Relaxed structures: P63/mmc K3Sb(10-11) on P63/mmc Al5C3N(0001)

1 cell of K3Sb(10-11) on 7 of Al5C3N(0001), with [1-210] along [1-100]; the film is strained by −2.3% and −4.6% in the plane and +3.0% along its normal. The learned potential PET-MAD placed the film on the substrate, for up to three pairs of terminations. DFT then relaxed up to 6 Å on each side of the interface, with the rest of the substrate held and the rest of the film rigid, and the same atoms of each slab alone.

The interface (70 Al, 42 C, 30 K, 14 N and 10 Sb atoms), relaxed in r2SCAN+rVV10:
166
Lattice="0 5.7543 0 -11.6279 -2.8772 0 0 0 57.6" pbc="T T F"
Al -9.967 -0.001 6.707
Al -6.645 -0.001 6.707
Al -3.323 -0.001 6.707
Al -8.306 2.876 6.707
Al -4.984 2.876 6.707
Al -1.662 2.876 6.707
Al -0.001 5.753 6.707
C -8.306 -0.96 6.95
C -4.984 -0.96 6.95
C -9.967 1.917 6.95
C -6.645 1.917 6.95
C -3.323 1.917 6.95
C -0.001 1.917 6.95
C -1.662 4.794 6.95
Al -11.624 -0.961 8.892
Al -8.302 -0.961 8.892
Al -4.98 -0.961 8.892
Al -9.963 1.916 8.892
Al -6.641 1.916 8.892
Al -3.319 1.916 8.892
Al -1.658 4.793 8.892
C -9.966 -0.002 9.898
C -6.644 -0.002 9.898
C -3.321 -0.002 9.898
C -8.305 2.875 9.898
C -4.983 2.875 9.898
C -1.66 2.875 9.898
C 0.001 5.753 9.898
Al -9.966 -1.92 10.883
Al -8.305 0.958 10.883
Al -4.983 0.958 10.883
Al -1.661 0.958 10.883
Al -6.644 3.835 10.883
Al -3.322 3.835 10.883
Al 0 3.835 10.883
C -9.967 -1.918 12.797
C -8.306 0.959 12.797
C -4.983 0.959 12.797
C -1.661 0.959 12.797
C -6.644 3.836 12.797
C -3.322 3.836 12.797
C 0 3.836 12.797
Al -9.967 0 13.089
Al -6.644 0 13.089
Al -3.322 0 13.089
Al 0 0 13.089
Al -8.306 2.877 13.089
Al -4.983 2.877 13.089
Al -1.661 2.877 13.089
Al -9.967 -1.918 15.079
N -9.967 0 15.079
N -6.644 0 15.079
N -3.322 0 15.079
N 0 0 15.079
Al -8.306 0.959 15.079
Al -4.983 0.959 15.079
Al -1.661 0.959 15.079
N -8.306 2.877 15.079
N -4.983 2.877 15.079
N -1.661 2.877 15.079
Al -6.644 3.836 15.079
Al -3.322 3.836 15.079
Al 0 3.836 15.079
Al -9.967 0 17.069
Al -6.644 0 17.069
Al -3.322 0 17.069
Al 0 0 17.069
Al -8.306 2.877 17.069
Al -4.983 2.877 17.069
Al -1.661 2.877 17.069
C -9.967 -1.918 17.361
C -8.306 0.959 17.361
C -4.983 0.959 17.361
C -1.661 0.959 17.361
C -6.644 3.836 17.361
C -3.322 3.836 17.361
C 0 3.836 17.361
Al -9.967 -1.918 19.277
Al -8.306 0.959 19.277
Al -4.983 0.959 19.277
Al -1.661 0.959 19.277
Al -6.644 3.836 19.277
Al -3.322 3.836 19.277
Al 0 3.836 19.277
C -9.967 0 20.268
C -6.644 0 20.268
C -3.322 0 20.268
C 0 0 20.268
C -8.306 2.877 20.268
C -4.983 2.877 20.268
C -1.661 2.877 20.268
Al -8.314 -0.958 21.258
Al -4.983 -0.956 21.252
Al -9.978 1.914 21.264
Al -6.653 1.923 21.253
Al -3.314 1.914 21.255
Al -0.002 1.918 21.259
Al -1.649 4.795 21.264
C -8.308 -0.957 23.177
C -4.986 -0.959 23.176
C -9.977 1.915 23.179
C -6.653 1.926 23.176
C -3.321 1.908 23.175
C -0.007 1.925 23.166
C -1.651 4.798 23.182
Al -11.625 -2.854 23.505
Al -9.985 -0.004 23.494
Al -6.651 0.005 23.467
Al -3.31 -0.016 23.473
Al -8.33 2.878 23.478
Al -4.981 2.873 23.459
Al -1.65 2.882 23.492
Al -8.305 -0.955 25.347
Al -4.992 -0.964 25.327
Al -6.654 1.941 25.322
Al -3.324 1.899 25.312
Al -9.98 1.903 25.399
Al -1.637 4.801 25.407
N -11.618 -2.856 25.513
N -9.959 -0.011 25.502
N -6.641 0.017 25.519
N -3.329 -0.015 25.53
Al -0.013 1.941 25.477
N -8.317 2.881 25.519
N -4.977 2.872 25.51
N -1.692 2.881 25.506
K -3.271 3.613 28.323
K -6.226 0.72 28.488
K -9.766 -2.111 28.608
Sb -0.073 3.628 29.503
Sb -6.338 3.624 30.36
K -1.077 0.753 30.973
K -8.7 0.762 31.197
K -3.224 3.637 32.077
K -5.519 0.757 32.655
K -7.838 3.635 33.537
K -0.072 3.639 33.527
Sb -2.364 0.761 34.277
Sb -8.594 0.759 35.195
K -10.888 -2.122 35.943
K -3.13 3.637 35.93
K -5.436 0.756 36.737
K -7.764 3.639 37.564
K -10.078 0.758 38.368
K -2.312 0.762 38.359
Sb -4.604 3.639 39.108
Sb -10.833 -2.118 40.026
K -5.369 0.76 40.761
K -1.499 3.633 40.775
K -7.676 3.633 41.569
K -10.003 0.762 42.395
K -0.689 0.758 43.2
K -4.551 3.639 43.19
Sb -6.843 0.761 43.94
Sb -1.444 3.637 44.858
K -3.739 0.755 45.606
K -7.609 3.637 45.593
K -9.952 0.757 46.512
K -0.622 0.76 47.06
K -6.735 0.756 47.851
K -2.645 3.634 48.147
Sb -9.17 -2.117 48.857
Sb -3.767 0.76 49.465
K -5.43 3.641 50.613
K -8.941 0.762 50.701
K -0.703 0.753 50.862

The strained slab of P63/mmc K3Sb(10-11) alone (30 K and 10 Sb atoms), relaxed in r2SCAN+rVV10:
40
Lattice="0 5.7543 0 -11.6279 -2.8772 0 0 0 35.84" pbc="T T F"
K -3.146 3.657 6.618
K -6.541 0.775 6.795
K -10.057 -2.098 6.905
Sb -0.095 3.657 8.038
Sb -6.322 3.652 8.642
K -1.219 0.778 9.349
K -8.759 0.77 9.649
K -3.24 3.653 10.429
K -5.539 0.77 10.974
K -7.895 3.647 11.897
K -0.129 3.651 11.887
Sb -2.421 0.774 12.637
Sb -8.65 0.772 13.555
K -10.945 -2.109 14.303
K -3.187 3.649 14.29
K -5.493 0.768 15.097
K -7.821 3.652 15.923
K -10.135 0.77 16.728
K -2.368 0.774 16.718
Sb -4.661 3.651 17.468
Sb -10.89 -2.105 18.386
K -5.426 0.772 19.121
K -1.556 3.645 19.134
K -7.733 3.646 19.928
K -10.06 0.774 20.755
K -4.608 3.651 21.549
K -0.746 0.77 21.559
Sb -6.9 0.774 22.299
Sb -1.501 3.649 23.217
K -3.795 0.768 23.965
K -7.665 3.65 23.952
K -10.009 0.77 24.872
K -0.679 0.772 25.419
K -6.791 0.768 26.211
K -2.702 3.647 26.507
Sb -9.227 -2.104 27.217
Sb -3.824 0.772 27.825
K -5.486 3.653 28.973
K -8.998 0.774 29.06
K -0.759 0.766 29.222

The interface (70 Al, 42 C, 30 K, 14 N and 10 Sb atoms), relaxed in r2SCAN+rVV10:
166
Lattice="0 5.7543 0 -11.6279 -2.8772 0 0 0 57.6" pbc="T T F"
N -9.965 -0.003 6.81
N -6.642 -0.003 6.81
N -3.32 -0.003 6.81
N -11.626 2.874 6.81
N -8.303 2.874 6.81
N -4.981 2.874 6.81
N -1.659 2.874 6.81
Al -9.965 -1.921 6.95
Al -11.627 0.956 6.95
Al -8.304 0.956 6.95
Al -4.982 0.956 6.95
Al -1.66 0.956 6.95
Al -6.643 3.833 6.95
Al -3.321 3.833 6.95
Al -9.965 -0.004 8.841
Al -6.643 -0.004 8.841
Al -3.321 -0.004 8.841
Al -11.627 2.873 8.841
Al -8.304 2.873 8.841
Al -4.982 2.873 8.841
Al -1.66 2.873 8.841
C -9.965 -1.922 9.161
C -11.626 0.955 9.161
C -8.303 0.955 9.161
C -4.981 0.955 9.161
C -1.659 0.955 9.161
C -6.642 3.832 9.161
C -3.32 3.832 9.161
Al -9.966 -1.918 11.072
Al -8.305 0.959 11.072
Al -4.983 0.959 11.072
Al -1.661 0.959 11.072
Al -6.644 3.836 11.072
Al -3.322 3.836 11.072
Al 0 3.836 11.072
C -9.967 0 12.063
C -6.644 0 12.063
C -3.322 0 12.063
C 0 0 12.063
C -8.306 2.877 12.063
C -4.983 2.877 12.063
C -1.661 2.877 12.063
Al -8.306 -0.959 13.054
Al -4.983 -0.959 13.054
Al -9.967 1.918 13.054
Al -6.644 1.918 13.054
Al -3.322 1.918 13.054
Al 0 1.918 13.054
Al -1.661 4.795 13.054
C -8.306 -0.959 14.97
C -4.983 -0.959 14.97
C -9.967 1.918 14.97
C -6.644 1.918 14.97
C -3.322 1.918 14.97
C 0 1.918 14.97
C -1.661 4.795 14.97
Al -9.967 0 15.262
Al -6.644 0 15.262
Al -3.322 0 15.262
Al 0 0 15.262
Al -8.306 2.877 15.262
Al -4.983 2.877 15.262
Al -1.661 2.877 15.262
Al -8.306 -0.959 17.252
Al -4.983 -0.959 17.252
N -9.967 0 17.252
N -6.644 0 17.252
N -3.322 0 17.252
N 0 0 17.252
Al -9.967 1.918 17.252
Al -6.644 1.918 17.252
Al -3.322 1.918 17.252
Al 0 1.918 17.252
N -8.306 2.877 17.252
N -4.983 2.877 17.252
N -1.661 2.877 17.252
Al -1.661 4.795 17.252
Al -9.967 0 19.242
Al -6.644 0 19.242
Al -3.322 0 19.242
Al 0 0 19.242
Al -8.306 2.877 19.242
Al -4.983 2.877 19.242
Al -1.661 2.877 19.242
C -8.306 -0.959 19.534
C -4.983 -0.959 19.534
C -9.967 1.918 19.534
C -6.644 1.918 19.534
C -3.322 1.918 19.534
C 0 1.918 19.534
C -1.661 4.795 19.534
Al -6.649 1.924 21.445
Al -3.341 1.913 21.45
Al -1.651 4.775 21.449
Al -11.606 -0.971 21.454
Al -4.995 -0.95 21.451
Al -8.308 -0.921 21.452
Al -9.955 1.93 21.45
C -9.956 0.013 22.45
C -6.649 0.025 22.439
C -3.331 -0.004 22.45
C -8.308 2.899 22.419
C -4.982 2.877 22.44
C -11.622 2.865 22.454
C -1.66 2.87 22.458
Al -11.588 0.933 23.432
Al -1.664 0.94 23.402
Al -6.689 3.84 23.434
Al -3.345 3.844 23.425
Al -9.894 -1.906 23.474
Al -8.29 1.046 23.494
Al -5.026 0.964 23.455
C -1.655 0.94 25.344
C -6.654 3.846 25.335
C -9.969 -1.9 25.403
C -11.617 0.936 25.39
C -8.293 1.038 25.423
C -5.012 0.975 25.411
C -3.318 3.849 25.379
Al -3.341 0.029 25.545
Al -11.607 2.861 25.462
Al -1.663 2.857 25.476
Al -9.907 0.022 25.63
Al -6.692 -0.02 25.634
Al -5.009 2.913 25.552
Al -8.292 2.957 25.969
K -11.384 -1.449 28.266
K -2.458 4.224 28.43
K -5.833 1.278 28.523
Sb -8.011 -1.725 28.919
Sb -2.691 1.318 30.353
K -9.025 1.188 30.568
K -5.099 4.14 31.004
K -11.222 -1.638 32.007
K -1.9 4.155 32.569
K -8.04 -1.622 33.4
K -4.178 1.251 33.41
Sb -10.332 1.255 34.15
Sb -4.934 4.13 35.068
K -11.098 -1.624 35.803
K -7.228 1.249 35.816
K -1.776 4.126 36.611
K -4.104 1.255 37.437
K -10.279 1.255 38.232
K -6.418 4.128 38.241
Sb -0.944 1.255 38.981
Sb -7.173 1.253 39.9
K -9.467 -1.629 40.648
K -1.709 4.13 40.634
K -4.016 1.249 41.442
K -6.343 4.132 42.268
K -8.657 1.251 43.073
K -0.891 1.255 43.063
Sb -3.183 4.132 43.813
Sb -9.412 -1.625 44.731
K -3.949 1.253 45.466
K -0.079 4.126 45.479
K -6.292 4.128 46.385
K -8.59 1.253 46.933
K -3.075 4.126 47.724
K -10.613 -1.627 48.02
Sb -5.51 1.254 48.73
Sb -0.107 4.13 49.338
K -1.77 1.257 50.486
K -5.281 4.132 50.574
K -8.67 1.247 50.735
